Relaxed structures from a DFT study of Cu substituting for Sc at the Σ5 (310)[001] symmetric tilt grain boundary in L12 Al3Sc

They can include metastable forms and reference structures, such as a clean host or a free molecule. Learned potentials proposed many of the starting structures, and made any amorphous part.

A periodic cell (Al132CuSc43), relaxed in r2SCAN with the first 24 atoms held:
176
Lattice="8.1732 0 0 4.0866 12.923 0 0 0 29.1493" pbc="T T T"
Al 3.065 8.679 0.652
Al 7.152 8.679 0.652
Al 3.065 2.18 0.864
Al 7.152 2.18 0.864
Al 1.022 0.281 1.239
Al 5.108 0.281 1.239
Al 5.108 6.674 1.205
Al 9.195 6.674 1.205
Al 3.065 4.714 1.862
Al 7.152 4.714 1.862
Sc 7.152 11.267 1.947
Sc 11.238 11.267 1.947
Al 3.065 8.885 27.265
Al 7.152 8.885 27.265
Al 3.065 2.257 27.366
Al 7.152 2.257 27.366
Sc 5.108 10.694 28.375
Sc 9.195 10.694 28.375
Al 7.152 12.734 28.604
Al 11.238 12.734 28.604
Sc 5.108 3.984 28.725
Sc 9.195 3.984 28.725
Al 3.065 6.12 28.768
Al 7.152 6.12 28.768
Al 5.108 9.317 2.431
Al 9.195 9.317 2.432
Al 1.023 2.924 2.504
Al 5.108 2.925 2.504
Sc 3.065 7.367 3.218
Sc 7.152 7.367 3.211
Al 3.065 0.931 3.256
Al 7.152 0.93 3.254
Al 9.194 11.921 3.85
Al 5.109 5.442 3.852
Al 9.193 5.442 3.852
Al 5.108 11.92 3.85
Sc 3.065 3.533 4.545
Sc 7.153 3.531 4.537
Al 7.151 9.963 4.491
Al 11.238 9.964 4.489
Al 5.11 8.031 5.147
Al 9.193 8.031 5.147
Al 1.02 1.582 5.155
Al 5.11 1.582 5.155
Al 3.065 6.104 5.817
Al 7.151 6.102 5.812
Sc 7.151 12.567 5.788
Sc 11.237 12.56 5.785
Al 5.11 10.621 6.437
Al 9.193 10.621 6.436
Al 5.111 4.17 6.47
Al 9.191 4.171 6.471
Al 3.064 2.227 7.119
Al 7.151 2.224 7.113
Sc 3.064 8.686 7.098
Sc 7.151 8.678 7.115
Al 1.018 0.301 7.739
Al 5.109 0.301 7.738
Al 5.103 6.743 7.744
Al 9.198 6.743 7.745
Sc 3.063 4.811 8.406
Sc 7.149 4.807 8.41
Al 7.15 11.278 8.366
Al 11.237 11.28 8.367
Al 5.1 9.321 9.037
Al 9.199 9.322 9.037
Al 1.025 2.885 9.077
Al 5.101 2.885 9.077
Sc 3.063 0.929 9.684
Sc 7.15 0.941 9.698
Al 7.151 7.385 9.729
Al 3.063 7.366 9.803
Al 5.109 11.934 10.305
Al 9.189 11.935 10.305
Al 5.064 5.511 10.382
Al 9.234 5.51 10.382
Sc 7.15 9.995 10.886
Sc 11.236 10.001 10.894
Al 7.149 3.487 11.012
Al 3.062 3.567 11.051
Al 1.036 1.572 11.672
Al 5.091 1.572 11.671
Al 5.075 8.064 11.716
Al 9.223 8.065 11.716
Sc 7.15 6.07 12.31
Al 7.149 12.506 12.316
Al 11.236 12.492 12.332
Al 5.111 4.118 12.697
Al 9.189 4.12 12.698
Al 5.115 10.665 12.78
Al 9.183 10.666 12.78
Cu 3.065 5.06 13.748
Sc 3.063 2.221 13.82
Sc 7.15 2.238 13.813
Al 1.021 0.179 14.039
Al 5.106 0.18 14.039
Al 4.999 6.683 14.06
Al 9.304 6.682 14.059
Sc 7.149 8.828 14.085
Sc 3.063 8.921 14.116
Al 5.046 4.186 15.264
Al 9.26 4.184 15.264
Al 5.114 10.684 15.421
Al 9.184 10.686 15.421
Al 7.152 6.2 15.689
Al 7.153 12.627 15.825
Al 11.239 12.608 15.816
Al 3.066 6.274 15.904
Al 5.121 8.134 16.375
Al 9.184 8.134 16.376
Sc 1.014 1.628 16.542
Sc 5.118 1.629 16.542
Al 7.152 3.587 17.002
Al 11.237 9.945 17.047
Al 3.066 3.569 17.069
Al 7.15 9.964 17.053
Sc 5.125 5.533 17.816
Sc 9.179 5.532 17.816
Al 5.112 11.967 17.815
Al 9.192 11.967 17.815
Al 3.067 0.985 18.435
Al 7.153 0.981 18.436
Al 7.152 7.463 18.399
Al 3.065 7.458 18.453
Al 1.016 2.94 19.082
Al 5.117 2.94 19.082
Sc 5.11 9.374 19.089
Sc 9.192 9.374 19.09
Al 3.065 4.878 19.737
Al 7.152 4.885 19.738
Al 7.151 11.326 19.72
Al 11.238 11.324 19.716
Sc 1.023 0.345 20.364
Sc 5.111 0.345 20.364
Al 5.112 6.82 20.392
Al 9.193 6.82 20.392
Al 3.065 2.297 21.017
Al 7.152 2.298 21.018
Al 7.152 8.748 21.034
Al 3.065 8.753 21.041
Sc 5.11 4.246 21.691
Sc 9.195 4.246 21.691
Al 5.109 10.692 21.676
Al 9.195 10.692 21.676
Al 3.066 6.185 22.32
Al 7.152 6.184 22.325
Al 7.153 12.63 22.306
Al 11.239 12.629 22.306
Al 1.023 1.657 22.946
Al 5.108 1.657 22.946
Sc 5.11 8.121 22.997
Sc 9.195 8.121 22.997
Al 3.066 3.613 23.621
Al 7.152 3.612 23.622
Al 7.153 10.061 23.639
Al 11.24 10.06 23.64
Sc 5.109 12.014 24.247
Sc 9.196 12.014 24.247
Al 5.109 5.551 24.32
Al 9.195 5.551 24.32
Al 3.066 1.011 24.879
Al 7.153 1.01 24.879
Al 3.067 7.448 24.94
Al 7.153 7.448 24.94
Sc 1.022 2.954 25.485
Sc 5.109 2.954 25.485
Al 5.108 9.475 25.589
Al 9.195 9.476 25.589
Al 7.151 11.395 26.225
Al 11.238 11.396 26.226
Al 3.066 4.854 26.341
Al 7.152 4.853 26.341
Al 1.022 0.439 26.895
Al 5.108 0.439 26.895
Sc 5.108 6.895 26.942
Sc 9.195 6.894 26.942

A periodic cell (Al132CuSc43), relaxed in r2SCAN with the first 24 atoms held:
176
Lattice="8.1732 0 0 4.0866 12.923 0 0 0 29.1493" pbc="T T T"
Al 3.065 8.679 0.652
Al 7.152 8.679 0.652
Al 3.065 2.18 0.864
Al 7.152 2.18 0.864
Al 1.022 0.281 1.239
Al 5.108 0.281 1.239
Al 5.108 6.674 1.205
Al 9.195 6.674 1.205
Al 3.065 4.714 1.862
Al 7.152 4.714 1.862
Sc 7.152 11.267 1.947
Sc 11.238 11.267 1.947
Al 3.065 8.885 27.265
Al 7.152 8.885 27.265
Al 3.065 2.257 27.366
Al 7.152 2.257 27.366
Sc 5.108 10.694 28.375
Sc 9.195 10.694 28.375
Al 7.152 12.734 28.604
Al 11.238 12.734 28.604
Sc 5.108 3.984 28.725
Sc 9.195 3.984 28.725
Al 3.065 6.12 28.768
Al 7.152 6.12 28.768
Al 5.106 9.314 2.434
Al 9.193 9.314 2.434
Al 1.02 2.921 2.507
Al 5.107 2.922 2.506
Sc 3.061 7.362 3.219
Sc 7.148 7.362 3.22
Al 3.06 0.925 3.259
Al 7.147 0.925 3.259
Al 5.103 5.435 3.856
Al 9.189 5.434 3.855
Al 5.103 11.914 3.854
Al 9.189 11.913 3.855
Sc 3.059 3.524 4.543
Sc 7.145 3.525 4.542
Al 7.145 9.956 4.493
Al 11.231 9.956 4.493
Al 1.014 1.572 5.159
Al 5.101 1.572 5.16
Al 5.1 8.023 5.151
Al 9.187 8.023 5.152
Al 3.056 6.09 5.819
Al 7.142 6.09 5.819
Sc 7.141 12.553 5.797
Sc 11.229 12.552 5.796
Al 5.098 10.607 6.443
Al 9.185 10.608 6.443
Al 5.098 4.16 6.477
Al 9.184 4.159 6.477
Al 3.053 2.213 7.118
Al 7.138 2.212 7.119
Sc 3.053 8.668 7.113
Sc 7.14 8.669 7.113
Al 1.006 0.281 7.745
Al 5.094 0.279 7.745
Al 5.095 6.733 7.748
Al 9.182 6.732 7.75
Sc 3.049 4.796 8.428
Sc 7.136 4.796 8.43
Al 7.136 11.257 8.379
Al 11.224 11.257 8.381
Al 1.004 2.857 9.075
Al 5.09 2.855 9.076
Al 5.093 9.305 9.053
Al 9.18 9.306 9.055
Sc 3.042 0.905 9.687
Sc 7.135 0.906 9.693
Al 3.049 7.375 9.744
Al 7.135 7.373 9.745
Al 5.089 11.913 10.322
Al 9.174 11.913 10.318
Al 5.09 5.477 10.364
Al 9.177 5.475 10.368
Sc 7.135 9.97 10.921
Sc 11.219 9.972 10.929
Al 3.034 3.451 11.03
Al 7.136 3.456 11.022
Al 1.002 1.535 11.68
Al 5.075 1.53 11.665
Al 5.093 8.073 11.772
Al 9.176 8.072 11.774
Al 7.121 12.499 12.334
Al 11.215 12.489 12.344
Sc 3.052 6.046 12.35
Sc 7.13 6.034 12.36
Al 5.078 4.056 12.703
Al 9.177 4.066 12.727
Al 5.096 10.664 12.802
Al 9.168 10.683 12.813
Sc 3.03 2.246 13.842
Sc 7.105 2.241 13.762
Al 0.984 0.218 14.097
Al 5.062 0.195 14.056
Sc 7.147 8.901 14.143
Al 5.093 6.764 14.211
Al 9.187 6.755 14.192
Sc 3.041 8.926 14.15
Al 9.159 4.123 15.276
Al 5.075 4.207 15.252
Al 5.132 10.745 15.43
Al 9.141 10.729 15.455
Al 3.049 6.203 15.787
Al 7.156 6.22 15.787
Al 11.222 12.57 15.802
Al 7.059 12.787 15.886
Cu 8.511 1.72 16.134
Al 5.101 8.207 16.436
Al 9.191 8.185 16.429
Sc 5.159 1.65 16.525
Al 3 3.481 16.979
Al 7.16 3.616 17.053
Al 7.141 10.001 17.075
Al 11.241 10.001 17.062
Sc 5.101 5.552 17.793
Sc 9.205 5.566 17.795
Al 9.212 12.015 17.821
Al 5.129 12.065 17.79
Al 3.043 1.024 18.39
Al 7.236 1.012 18.374
Al 3.068 7.484 18.415
Al 7.158 7.483 18.412
Al 1.047 2.927 18.983
Al 5.125 2.95 19.049
Sc 5.118 9.39 19.11
Sc 9.201 9.416 19.093
Al 3.063 4.887 19.709
Al 7.172 4.891 19.711
Al 7.155 11.36 19.717
Al 11.261 11.357 19.701
Sc 1.04 0.361 20.378
Sc 5.133 0.367 20.359
Al 5.117 6.83 20.386
Al 9.202 6.832 20.382
Al 3.069 2.309 20.999
Al 7.18 2.317 20.983
Al 3.072 8.767 21.038
Al 7.162 8.768 21.039
Sc 5.12 4.247 21.651
Sc 9.208 4.262 21.683
Al 5.12 10.709 21.674
Al 9.205 10.709 21.675
Al 3.076 6.193 22.308
Al 7.157 6.193 22.311
Al 7.168 12.646 22.3
Al 11.249 12.647 22.297
Al 1.031 1.677 22.936
Al 5.12 1.674 22.938
Sc 5.115 8.134 22.993
Sc 9.203 8.126 22.994
Al 3.077 3.621 23.61
Al 7.157 3.622 23.609
Al 7.161 10.071 23.636
Al 11.245 10.07 23.637
Sc 5.116 12.027 24.239
Sc 9.204 12.026 24.241
Al 5.114 5.556 24.308
Al 9.203 5.559 24.314
Al 3.074 1.021 24.872
Al 7.158 1.021 24.873
Al 3.071 7.453 24.936
Al 7.157 7.454 24.936
Sc 1.026 2.962 25.479
Sc 5.113 2.961 25.486
Al 5.111 9.481 25.585
Al 9.197 9.481 25.588
Al 7.155 11.4 26.222
Al 11.242 11.4 26.223
Al 3.069 4.858 26.338
Al 7.156 4.858 26.337
Al 1.023 0.443 26.892
Al 5.11 0.443 26.894
Sc 5.11 6.896 26.939
Sc 9.197 6.895 26.937

A periodic cell (Al132CuSc43), relaxed in r2SCAN with the first 24 atoms held:
176
Lattice="8.1732 0 0 4.0866 12.923 0 0 0 29.1493" pbc="T T T"
Al 3.065 8.679 0.652
Al 7.152 8.679 0.652
Al 3.065 2.18 0.864
Al 7.152 2.18 0.864
Al 1.022 0.281 1.239
Al 5.108 0.281 1.239
Al 5.108 6.674 1.205
Al 9.195 6.674 1.205
Al 3.065 4.714 1.862
Al 7.152 4.714 1.862
Sc 7.152 11.267 1.947
Sc 11.238 11.267 1.947
Al 3.065 8.885 27.265
Al 7.152 8.885 27.265
Al 3.065 2.257 27.366
Al 7.152 2.257 27.366
Sc 5.108 10.694 28.375
Sc 9.195 10.694 28.375
Al 7.152 12.734 28.604
Al 11.238 12.734 28.604
Sc 5.108 3.984 28.725
Sc 9.195 3.984 28.725
Al 3.065 6.12 28.768
Al 7.152 6.12 28.768
Al 5.108 9.316 2.434
Al 9.194 9.316 2.436
Al 1.022 2.924 2.502
Al 5.108 2.926 2.501
Sc 3.065 7.368 3.224
Sc 7.152 7.366 3.22
Al 3.065 0.922 3.256
Al 7.152 0.925 3.252
Al 5.109 5.442 3.853
Al 9.194 5.441 3.852
Al 5.109 11.912 3.853
Al 9.192 11.911 3.853
Sc 3.065 3.535 4.53
Sc 7.152 3.529 4.527
Al 7.151 9.954 4.494
Al 11.237 9.959 4.497
Al 1.025 1.575 5.143
Al 5.104 1.575 5.142
Al 5.111 8.028 5.158
Al 9.192 8.029 5.158
Al 3.064 6.098 5.824
Al 7.149 6.099 5.821
Sc 7.15 12.541 5.805
Sc 11.237 12.557 5.778
Al 5.106 4.174 6.464
Al 9.195 4.174 6.464
Al 5.097 10.603 6.45
Al 9.204 10.603 6.452
Al 3.064 2.221 7.091
Al 7.149 2.23 7.078
Sc 3.063 8.666 7.113
Sc 7.149 8.67 7.119
Al 1.02 0.277 7.714
Al 5.105 0.278 7.714
Al 5.101 6.75 7.759
Al 9.199 6.751 7.76
Sc 3.062 4.8 8.421
Sc 7.148 4.817 8.427
Al 7.148 11.244 8.374
Al 11.235 11.23 8.423
Al 1.026 2.868 9.045
Al 5.097 2.868 9.046
Al 5.038 9.317 9.12
Al 9.258 9.318 9.12
Sc 3.061 0.911 9.645
Sc 7.148 0.947 9.585
Al 3.062 7.449 9.817
Al 7.148 7.384 9.76
Al 5.085 11.893 10.255
Al 9.21 11.895 10.256
Al 5.094 5.477 10.365
Al 9.202 5.477 10.365
Sc 7.147 9.969 10.909
Al 3.061 3.445 11
Al 7.147 3.441 10.996
Al 1.027 1.522 11.613
Al 5.096 1.523 11.613
Al 5.077 8.038 11.733
Al 9.218 8.038 11.733
Al 11.234 12.618 11.997
Al 7.149 12.453 12.322
Sc 3.062 5.981 12.39
Sc 7.149 5.982 12.353
Al 5.108 4.019 12.683
Al 9.188 4.019 12.682
Al 5.023 10.62 12.678
Al 9.272 10.62 12.677
Sc 3.061 2.172 13.761
Sc 7.148 2.243 13.82
Al 0.963 0.159 14.02
Al 5.162 0.159 14.02
Cu 11.234 11.404 13.981
Sc 7.149 8.928 14.106
Al 5.129 6.754 14.179
Al 9.171 6.754 14.179
Sc 3.063 8.752 14.156
Al 5.108 4.226 15.225
Al 9.197 4.225 15.224
Al 5.068 10.679 15.39
Al 9.229 10.677 15.391
Al 3.065 6.208 15.765
Al 7.151 6.236 15.79
Al 7.151 12.574 15.761
Al 11.238 12.737 15.997
Al 5.116 8.189 16.422
Al 9.188 8.188 16.422
Sc 1.057 1.673 16.532
Sc 5.072 1.673 16.531
Al 3.065 3.617 17.026
Al 7.152 3.598 17.008
Al 7.15 9.981 17.07
Al 11.237 9.974 17.1
Sc 5.112 5.554 17.794
Sc 9.192 5.554 17.794
Al 5.114 11.982 17.799
Al 9.187 11.983 17.798
Al 3.065 0.994 18.425
Al 3.065 7.48 18.427
Al 7.152 7.483 18.436
Al 7.152 1.053 18.455
Al 1.025 2.968 19.075
Al 5.107 2.968 19.074
Sc 5.108 9.388 19.115
Sc 9.194 9.389 19.114
Al 3.065 4.902 19.729
Al 7.151 4.898 19.73
Al 7.151 11.336 19.722
Al 11.237 11.347 19.719
Sc 1.025 0.363 20.357
Sc 5.106 0.364 20.356
Al 5.109 6.831 20.394
Al 9.196 6.832 20.393
Al 3.065 2.315 21.013
Al 7.151 2.317 21.021
Al 3.065 8.761 21.047
Al 7.152 8.76 21.049
Sc 5.108 4.261 21.688
Sc 9.196 4.261 21.689
Al 5.109 10.709 21.683
Al 9.194 10.709 21.683
Al 3.065 6.196 22.325
Al 7.152 6.195 22.324
Al 7.152 12.644 22.307
Al 11.239 12.643 22.304
Al 1.023 1.669 22.944
Al 5.107 1.67 22.944
Sc 5.11 8.131 23
Sc 9.195 8.13 23
Al 3.066 3.622 23.621
Al 7.152 3.624 23.622
Al 7.153 10.071 23.642
Al 11.239 10.071 23.642
Sc 5.109 12.024 24.249
Sc 9.195 12.024 24.25
Al 5.109 5.559 24.322
Al 9.195 5.559 24.322
Al 3.066 1.019 24.877
Al 7.152 1.018 24.878
Al 3.067 7.453 24.942
Al 7.153 7.453 24.943
Sc 1.022 2.96 25.485
Sc 5.109 2.96 25.486
Al 5.108 9.481 25.591
Al 9.195 9.481 25.591
Al 7.151 11.4 26.227
Al 11.238 11.4 26.226
Al 3.066 4.858 26.342
Al 7.152 4.857 26.343
Al 1.021 0.443 26.896
Al 5.109 0.444 26.896
Sc 5.108 6.898 26.945
Sc 9.195 6.898 26.945

A periodic cell (Al132CuSc43), relaxed in r2SCAN with the first 24 atoms held:
176
Lattice="8.1732 0 0 4.0866 12.923 0 0 0 29.1493" pbc="T T T"
Al 3.065 8.679 0.652
Al 7.152 8.679 0.652
Al 3.065 2.18 0.864
Al 7.152 2.18 0.864
Al 1.022 0.281 1.239
Al 5.108 0.281 1.239
Al 5.108 6.674 1.205
Al 9.195 6.674 1.205
Al 3.065 4.714 1.862
Al 7.152 4.714 1.862
Sc 7.152 11.267 1.947
Sc 11.238 11.267 1.947
Al 3.065 8.885 27.265
Al 7.152 8.885 27.265
Al 3.065 2.257 27.366
Al 7.152 2.257 27.366
Sc 5.108 10.694 28.375
Sc 9.195 10.694 28.375
Al 7.152 12.734 28.604
Al 11.238 12.734 28.604
Sc 5.108 3.984 28.725
Sc 9.195 3.984 28.725
Al 3.065 6.12 28.768
Al 7.152 6.12 28.768
Al 5.108 9.305 2.433
Al 9.195 9.305 2.432
Al 1.022 2.911 2.504
Al 5.109 2.911 2.503
Sc 3.065 7.344 3.217
Sc 7.152 7.344 3.218
Al 3.066 0.91 3.256
Al 7.152 0.91 3.256
Al 5.107 5.414 3.855
Al 9.195 5.414 3.855
Al 5.108 11.893 3.851
Al 9.194 11.893 3.851
Sc 3.066 3.498 4.538
Sc 7.152 3.499 4.538
Al 7.151 9.93 4.487
Al 11.237 9.93 4.489
Al 5.107 7.992 5.149
Al 9.195 7.991 5.148
Al 1.023 1.542 5.155
Al 5.107 1.542 5.156
Al 3.064 6.054 5.817
Al 7.151 6.055 5.816
Sc 7.151 12.516 5.787
Sc 11.237 12.519 5.787
Al 5.109 10.567 6.434
Al 9.193 10.567 6.434
Al 5.106 4.121 6.472
Al 9.196 4.121 6.472
Al 3.064 2.166 7.115
Al 7.151 2.17 7.11
Sc 3.063 8.621 7.115
Sc 7.15 8.621 7.106
Al 1.024 0.227 7.736
Al 5.102 0.227 7.735
Al 5.11 6.683 7.753
Al 9.191 6.682 7.753
Sc 3.063 4.742 8.426
Sc 7.149 4.741 8.419
Al 7.15 11.199 8.376
Al 11.237 11.211 8.359
Al 5.115 9.251 9.04
Al 9.185 9.25 9.04
Al 1.02 2.8 9.07
Al 5.104 2.8 9.07
Sc 3.063 0.833 9.686
Sc 7.15 0.847 9.665
Al 3.063 7.299 9.746
Al 7.149 7.306 9.758
Al 5.105 11.844 10.316
Al 9.194 11.844 10.316
Al 5.113 5.413 10.378
Al 9.184 5.413 10.378
Sc 7.149 9.905 10.948
Sc 11.237 9.91 10.874
Al 3.063 3.372 11.008
Al 7.15 3.398 11.01
Al 1.017 1.45 11.656
Al 5.111 1.449 11.657
Al 5.114 7.992 11.711
Al 9.185 7.992 11.711
Al 11.237 12.463 12.287
Sc 3.064 5.934 12.401
Al 7.149 12.381 12.366
Sc 7.15 5.989 12.467
Al 5.107 3.95 12.665
Al 9.194 3.95 12.665
Al 5.002 10.551 12.833
Al 9.297 10.553 12.831
Cu 3.062 8.592 13.311
Sc 3.064 2.143 13.797
Sc 7.15 2.212 13.8
Al 0.977 0.118 14.052
Al 5.151 0.116 14.052
Al 5.039 6.976 14.202
Al 9.263 6.973 14.205
Sc 7.152 9.027 14.182
Al 5.122 4.341 15.168
Al 9.185 4.339 15.168
Al 5.015 10.688 15.455
Al 9.284 10.688 15.452
Al 7.152 6.266 15.72
Al 3.065 6.237 15.787
Al 7.153 12.653 15.829
Al 11.238 12.677 15.879
Sc 1.029 1.719 16.499
Sc 5.1 1.719 16.498
Al 5.198 8.238 16.496
Al 9.107 8.24 16.496
Al 3.065 3.661 16.985
Al 7.152 3.663 16.998
Al 7.151 10.106 17.084
Al 11.235 10.1 17.165
Sc 5.102 5.612 17.775
Sc 9.202 5.613 17.774
Al 5.117 12.07 17.829
Al 9.184 12.07 17.828
Al 3.065 1.073 18.425
Al 7.151 1.071 18.421
Al 3.066 7.543 18.415
Al 7.152 7.537 18.424
Al 1.019 3.021 19.05
Al 5.112 3.022 19.05
Sc 5.106 9.461 19.118
Sc 9.196 9.46 19.119
Al 3.064 4.944 19.715
Al 7.151 4.954 19.71
Al 7.151 11.409 19.738
Al 11.237 11.419 19.725
Sc 1.022 0.431 20.37
Sc 5.109 0.431 20.371
Al 5.108 6.88 20.385
Al 9.196 6.88 20.385
Al 3.064 2.368 21.007
Al 7.151 2.369 21.007
Al 3.065 8.82 21.049
Al 7.151 8.81 21.04
Sc 5.109 4.302 21.677
Sc 9.194 4.302 21.677
Al 5.109 10.759 21.685
Al 9.195 10.759 21.685
Al 3.065 6.234 22.312
Al 7.152 6.234 22.313
Al 7.152 12.69 22.312
Al 11.238 12.693 22.311
Al 1.024 1.712 22.946
Al 5.106 1.712 22.945
Sc 5.109 8.168 22.991
Sc 9.195 8.168 22.992
Al 3.065 3.658 23.617
Al 7.152 3.657 23.616
Al 7.152 10.106 23.641
Al 11.239 10.104 23.643
Al 5.109 5.587 24.313
Al 9.194 5.587 24.313
Sc 5.108 12.055 24.251
Sc 9.196 12.055 24.251
Al 3.066 1.045 24.877
Al 7.152 1.045 24.877
Al 3.067 7.476 24.935
Al 7.153 7.478 24.934
Sc 1.022 2.983 25.487
Sc 5.109 2.983 25.488
Al 5.108 9.499 25.589
Al 9.195 9.499 25.589
Al 7.151 11.411 26.226
Al 11.238 11.412 26.227
Al 3.066 4.872 26.337
Al 7.152 4.873 26.337
Al 1.022 0.455 26.898
Al 5.108 0.455 26.898
Sc 5.109 6.907 26.94
Sc 9.194 6.907 26.94

A periodic cell (Al132CuSc43), relaxed in r2SCAN with the first 24 atoms held:
176
Lattice="8.1732 0 0 4.0866 12.923 0 0 0 29.1493" pbc="T T T"
Al 3.065 8.679 0.652
Al 7.152 8.679 0.652
Al 3.065 2.18 0.864
Al 7.152 2.18 0.864
Al 1.022 0.281 1.239
Al 5.108 0.281 1.239
Al 5.108 6.674 1.205
Al 9.195 6.674 1.205
Al 3.065 4.714 1.862
Al 7.152 4.714 1.862
Sc 7.152 11.267 1.947
Sc 11.238 11.267 1.947
Al 3.065 8.885 27.265
Al 7.152 8.885 27.265
Al 3.065 2.257 27.366
Al 7.152 2.257 27.366
Sc 5.108 10.694 28.375
Sc 9.195 10.694 28.375
Al 7.152 12.734 28.604
Al 11.238 12.734 28.604
Sc 5.108 3.984 28.725
Sc 9.195 3.984 28.725
Al 3.065 6.12 28.768
Al 7.152 6.12 28.768
Al 5.108 9.303 2.435
Al 9.195 9.303 2.435
Al 1.023 2.913 2.5
Al 5.108 2.913 2.5
Sc 3.065 7.34 3.223
Sc 7.152 7.341 3.222
Al 3.066 0.91 3.251
Al 7.152 0.908 3.251
Al 5.108 11.888 3.848
Al 9.194 11.887 3.848
Al 5.109 5.414 3.856
Al 9.195 5.414 3.856
Sc 3.066 3.503 4.535
Sc 7.153 3.501 4.529
Al 7.151 9.924 4.488
Al 11.239 9.923 4.488
Al 1.021 1.544 5.143
Al 5.11 1.544 5.144
Al 5.109 7.984 5.158
Al 9.196 7.985 5.158
Al 7.151 6.049 5.832
Al 3.065 6.052 5.825
Sc 7.151 12.516 5.78
Sc 11.238 12.513 5.778
Al 5.108 10.555 6.428
Al 9.197 10.555 6.428
Al 5.114 4.123 6.475
Al 9.19 4.123 6.475
Al 3.065 2.177 7.088
Al 7.152 2.175 7.096
Sc 3.065 8.603 7.124
Sc 7.151 8.61 7.119
Al 1.015 0.225 7.706
Al 5.114 0.224 7.707
Al 5.113 6.675 7.783
Al 9.19 6.675 7.783
Al 7.151 11.188 8.347
Sc 3.064 4.75 8.421
Al 11.237 11.191 8.357
Sc 7.15 4.737 8.461
Al 1.018 2.796 9.046
Al 5.109 2.795 9.046
Al 5.106 9.235 9.051
Al 9.196 9.235 9.051
Sc 3.064 0.828 9.605
Sc 7.151 0.832 9.637
Al 3.064 7.296 9.791
Al 7.152 7.285 9.806
Al 5.108 11.844 10.269
Al 9.193 11.844 10.27
Al 5.1 5.377 10.445
Al 9.2 5.378 10.444
Sc 7.15 9.906 10.892
Sc 11.238 9.93 10.918
Al 3.064 3.344 10.969
Al 7.151 3.36 11.044
Al 1.034 1.442 11.577
Al 5.096 1.442 11.577
Al 5.12 8.009 11.773
Al 9.182 8.009 11.772
Al 7.151 12.451 12.22
Sc 3.064 5.963 12.448
Al 11.237 12.436 12.362
Sc 7.152 5.848 12.545
Al 4.954 3.812 12.777
Al 9.348 3.811 12.777
Al 5.135 10.669 12.77
Al 9.166 10.669 12.769
Sc 7.151 2.174 13.743
Al 1.146 0.291 13.985
Al 4.985 0.29 13.984
Al 5.113 6.93 14.214
Al 9.191 6.933 14.213
Sc 3.064 9.025 14.156
Sc 7.151 9.022 14.165
Cu 3.067 3.708 14.624
Al 5.426 4.413 15.187
Al 8.882 4.416 15.187
Al 5.106 10.818 15.426
Al 9.197 10.816 15.427
Al 3.066 6.234 15.732
Al 11.241 12.742 15.714
Al 7.153 6.472 15.828
Al 7.154 12.659 15.851
Sc 1.065 1.78 16.455
Sc 5.07 1.781 16.455
Al 5.083 8.298 16.452
Al 9.224 8.297 16.452
Al 7.154 3.647 17.136
Al 3.067 3.712 17.124
Al 7.151 10.072 17.08
Al 11.238 10.096 17.084
Sc 5.12 5.644 17.809
Sc 9.185 5.645 17.81
Al 5.089 12.083 17.807
Al 9.217 12.083 17.806
Al 3.067 1.076 18.402
Al 7.153 1.083 18.383
Al 3.066 7.565 18.424
Al 7.152 7.56 18.466
Al 1.037 3.029 19.063
Al 5.097 3.029 19.063
Sc 5.107 9.469 19.12
Sc 9.195 9.469 19.12
Al 3.066 4.976 19.74
Al 7.152 4.96 19.739
Al 7.151 11.418 19.712
Al 11.237 11.419 19.714
Sc 1.022 0.428 20.352
Sc 5.11 0.428 20.352
Al 5.109 6.894 20.4
Al 9.196 6.894 20.4
Al 3.065 2.371 21.006
Al 7.151 2.368 20.999
Al 3.065 8.821 21.048
Al 7.152 8.825 21.055
Sc 5.109 4.307 21.689
Sc 9.195 4.307 21.689
Al 5.111 10.764 21.684
Al 9.193 10.765 21.683
Al 3.066 6.24 22.328
Al 7.152 6.242 22.327
Al 7.152 12.694 22.303
Al 11.239 12.693 22.302
Al 1.02 1.711 22.942
Al 5.11 1.711 22.942
Sc 5.108 8.173 23
Sc 9.197 8.173 23
Al 3.066 3.656 23.621
Al 7.152 3.658 23.622
Al 7.153 10.11 23.642
Al 11.24 10.11 23.641
Sc 5.109 12.057 24.249
Sc 9.196 12.056 24.249
Al 5.108 5.589 24.322
Al 9.196 5.589 24.322
Al 3.066 1.046 24.873
Al 7.153 1.046 24.874
Al 3.067 7.479 24.94
Al 7.153 7.478 24.94
Sc 1.022 2.982 25.489
Sc 5.108 2.983 25.489
Al 5.108 9.503 25.592
Al 9.195 9.503 25.591
Al 7.151 11.414 26.226
Al 11.238 11.414 26.225
Al 3.066 4.873 26.341
Al 7.152 4.873 26.34
Al 1.021 0.455 26.897
Al 5.108 0.455 26.897
Sc 5.108 6.909 26.945
Sc 9.195 6.91 26.945
